Relaxed structures from a DFT study of SiCl4 adsorbed on bare Ge(111), with adatoms and rest atoms (2×2)

They can include metastable forms and reference structures, such as a clean host or a free molecule. Learned potentials proposed many of the starting structures, and made any amorphous part.

A slab (Cl4Ge75H12Si), relaxed in r2SCAN+rVV10 with the first 36 atoms held:
92
Lattice="13.8561 0 0 -6.928 11.9997 0 0 0 31" pbc="T T F"
H 0.021 0.011 5.003
H 6.934 0.01 5
H 3.463 1.998 5.003
H 10.391 2.024 5.003
H 0.006 4.01 5
H 6.949 4.011 5.003
H 3.463 6.024 5.003
H 10.391 5.998 5.003
H 0.021 8.011 5.003
H 6.934 8.01 5
H -3.465 10.024 5.003
H 3.463 9.998 5.003
Ge 0 0 6.544
Ge 6.928 0 6.544
Ge 3.464 2 6.544
Ge 10.392 2 6.544
Ge 0 4 6.544
Ge 6.928 4 6.544
Ge -3.464 6 6.544
Ge 3.464 6 6.544
Ge 0 8 6.544
Ge 6.928 8 6.544
Ge -3.464 10 6.544
Ge 3.464 10 6.544
Ge 4.619 0 7.36
Ge 11.547 0 7.36
Ge 1.155 2 7.36
Ge 8.083 2 7.36
Ge -2.309 4 7.36
Ge 4.619 4 7.36
Ge 1.155 6 7.36
Ge 8.083 6 7.36
Ge -2.309 8 7.36
Ge 4.619 8 7.36
Ge -5.773 10 7.36
Ge 1.155 10 7.36
Ge 4.701 0.005 9.795
Ge 11.55 0.006 9.837
Ge 8.045 1.935 9.795
Ge 1.119 2.074 9.795
Ge -2.228 4.006 9.795
Ge 4.622 4.006 9.837
Ge 1.117 5.935 9.795
Ge 8.047 6.073 9.795
Ge -2.306 8.006 9.839
Ge 4.701 8.005 9.795
Ge 8.046 9.935 9.795
Ge 1.119 10.073 9.795
Ge 2.311 0.002 10.237
Ge 9.239 4.002 10.236
Ge 2.311 8.002 10.237
Ge 9.258 0.004 10.729
Ge 5.767 2.02 10.729
Ge 12.696 1.99 10.728
Ge 2.33 4.004 10.729
Ge -1.161 6.019 10.731
Ge 5.768 5.99 10.729
Ge -4.599 8.004 10.731
Ge -1.16 9.99 10.73
Ge 5.767 10.02 10.729
Ge 2.323 0.023 12.62
Ge 9.251 4.022 12.62
Ge 2.323 8.022 12.62
Ge 9.08 0.015 13.229
Ge 5.866 1.871 13.229
Ge -1.067 2.151 13.23
Ge 2.152 4.014 13.229
Ge -1.061 5.868 13.231
Ge 5.86 6.151 13.23
Ge 9.077 8.015 13.231
Ge 5.865 9.87 13.23
Ge -1.066 10.153 13.232
Ge 0.112 0.009 13.77
Ge 3.422 1.926 13.776
Ge 10.346 2.102 13.77
Ge 7.04 4.011 13.77
Ge 10.351 5.927 13.77
Ge 3.417 6.101 13.77
Ge 0.111 8.01 13.764
Ge 3.421 9.926 13.776
Ge -3.51 10.1 13.764
Ge 6.936 0.013 14.478
Ge 0.008 4.004 14.478
Ge 6.928 8.008 14.478
Ge 2.319 0.002 15.203
Ge 9.247 4.016 15.203
Ge 2.307 8.009 15.203
Cl -1.349 6.359 17.126
Cl -4.21 8.012 17.124
Cl -1.348 9.663 17.125
Si -2.303 8.012 17.804
Cl -2.303 8.012 19.826

A slab (Cl4Ge75H12Si), relaxed in r2SCAN+rVV10 with the first 36 atoms held:
92
Lattice="13.8561 0 0 -6.928 11.9997 0 0 0 31" pbc="T T F"
H 0.021 0.011 5.003
H 6.934 0.01 5
H 3.463 1.998 5.003
H 10.391 2.024 5.003
H 0.006 4.01 5
H 6.949 4.011 5.003
H 3.463 6.024 5.003
H 10.391 5.998 5.003
H 0.021 8.011 5.003
H 6.934 8.01 5
H -3.465 10.024 5.003
H 3.463 9.998 5.003
Ge 0 0 6.544
Ge 6.928 0 6.544
Ge 3.464 2 6.544
Ge 10.392 2 6.544
Ge 0 4 6.544
Ge 6.928 4 6.544
Ge -3.464 6 6.544
Ge 3.464 6 6.544
Ge 0 8 6.544
Ge 6.928 8 6.544
Ge -3.464 10 6.544
Ge 3.464 10 6.544
Ge 4.619 0 7.36
Ge 11.547 0 7.36
Ge 1.155 2 7.36
Ge 8.083 2 7.36
Ge -2.309 4 7.36
Ge 4.619 4 7.36
Ge 1.155 6 7.36
Ge 8.083 6 7.36
Ge -2.309 8 7.36
Ge 4.619 8 7.36
Ge -5.773 10 7.36
Ge 1.155 10 7.36
Ge 4.701 0.006 9.795
Ge 11.551 0.006 9.839
Ge 8.046 1.935 9.795
Ge 1.119 2.074 9.795
Ge -2.227 4.006 9.795
Ge 4.623 4.006 9.837
Ge 1.117 5.935 9.795
Ge 8.047 6.074 9.795
Ge -2.305 8.007 9.837
Ge 4.701 8.006 9.795
Ge 8.046 9.935 9.795
Ge 1.12 10.074 9.795
Ge 2.311 0.002 10.237
Ge 9.239 4.002 10.237
Ge 2.311 8.002 10.237
Ge 9.258 0.004 10.731
Ge 5.767 2.02 10.729
Ge 12.697 1.991 10.73
Ge 2.33 4.004 10.729
Ge -1.161 6.02 10.729
Ge 5.768 5.99 10.729
Ge -4.598 8.004 10.729
Ge -1.16 9.99 10.729
Ge 5.767 10.02 10.731
Ge 2.324 0.025 12.62
Ge 9.251 4.025 12.62
Ge 2.323 8.024 12.62
Ge 9.078 0.016 13.232
Ge 5.866 1.871 13.23
Ge -1.065 2.155 13.231
Ge 2.152 4.017 13.229
Ge -1.062 5.872 13.229
Ge 5.862 6.152 13.23
Ge 9.08 8.016 13.23
Ge 5.867 9.87 13.231
Ge -1.067 10.153 13.23
Ge 0.111 0.012 13.764
Ge 3.422 1.928 13.776
Ge 10.347 2.103 13.764
Ge 7.041 4.011 13.77
Ge 10.351 5.927 13.776
Ge 3.418 6.104 13.77
Ge 0.113 8.012 13.77
Ge 3.423 9.929 13.771
Ge -3.511 10.103 13.77
Ge 6.929 0.01 14.479
Ge 0.008 4.014 14.477
Ge 6.936 8.006 14.478
Ge 2.307 0.011 15.203
Ge 9.248 4.003 15.203
Ge 2.32 8.017 15.203
Cl 9.655 0.036 17.131
Cl 12.517 1.688 17.128
Cl 5.588 10.384 17.122
Si 11.564 0.035 17.806
Cl 11.57 0.032 19.828

A slab (Cl4Ge75H12Si), relaxed in r2SCAN+rVV10 with the first 36 atoms held:
92
Lattice="13.8561 0 0 -6.928 11.9997 0 0 0 31" pbc="T T F"
H 0.021 0.011 5.003
H 6.934 0.01 5
H 3.463 1.998 5.003
H 10.391 2.024 5.003
H 0.006 4.01 5
H 6.949 4.011 5.003
H 3.463 6.024 5.003
H 10.391 5.998 5.003
H 0.021 8.011 5.003
H 6.934 8.01 5
H -3.465 10.024 5.003
H 3.463 9.998 5.003
Ge 0 0 6.544
Ge 6.928 0 6.544
Ge 3.464 2 6.544
Ge 10.392 2 6.544
Ge 0 4 6.544
Ge 6.928 4 6.544
Ge -3.464 6 6.544
Ge 3.464 6 6.544
Ge 0 8 6.544
Ge 6.928 8 6.544
Ge -3.464 10 6.544
Ge 3.464 10 6.544
Ge 4.619 0 7.36
Ge 11.547 0 7.36
Ge 1.155 2 7.36
Ge 8.083 2 7.36
Ge -2.309 4 7.36
Ge 4.619 4 7.36
Ge 1.155 6 7.36
Ge 8.083 6 7.36
Ge -2.309 8 7.36
Ge 4.619 8 7.36
Ge -5.773 10 7.36
Ge 1.155 10 7.36
Ge 4.704 0.006 9.789
Ge 11.528 0.028 9.814
Ge 8.058 1.912 9.809
Ge 1.131 2.096 9.81
Ge -2.225 4.004 9.79
Ge 4.6 3.981 9.814
Ge 1.145 5.98 9.817
Ge 8.073 6.069 9.776
Ge -2.309 8.005 9.85
Ge 4.616 8.005 9.794
Ge 8.073 9.939 9.775
Ge 1.145 10.028 9.816
Ge 2.316 0.014 10.231
Ge 9.243 3.991 10.232
Ge 2.288 8.003 10.549
Ge 5.774 5.978 10.559
Ge 5.773 10.029 10.559
Ge 5.771 2.021 10.719
Ge 12.699 1.987 10.717
Ge -1.158 6.006 10.709
Ge -1.157 10.002 10.708
Ge 2.333 4.037 10.784
Ge -4.616 8.003 10.763
Ge 2.332 11.969 10.782
Ge 2.341 0.046 12.617
Ge 9.267 3.982 12.618
Ge 5.827 5.989 12.986
Ge 2.317 8.008 12.965
Ge 5.831 10.026 12.986
Ge 5.875 1.845 13.217
Ge -1.058 2.17 13.216
Ge -1.105 5.863 13.191
Ge -1.107 10.147 13.19
Ge 2.19 4.024 13.33
Ge 9.14 8.009 13.312
Ge 2.189 11.99 13.327
Ge 0.136 0.043 13.727
Ge 7.062 3.972 13.731
Ge 3.437 1.916 13.785
Ge 10.361 2.098 13.78
Ge 10.337 5.88 13.822
Ge -0.024 8.004 13.799
Ge -3.521 10.134 13.817
Ge 3.554 6.091 13.913
Ge 3.557 9.922 13.913
Ge 6.746 8.006 13.988
Ge -0.022 4.021 14.492
Ge -0.022 11.986 14.49
Ge 2.3 0.01 15.218
Ge 9.229 3.998 15.219
Ge 4.569 8.004 15.46
Si 0.111 8.002 16.17
Cl 1.087 6.368 16.933
Cl -1.807 8.004 16.918
Cl 1.093 9.633 16.932
Cl 4.663 7.997 17.635
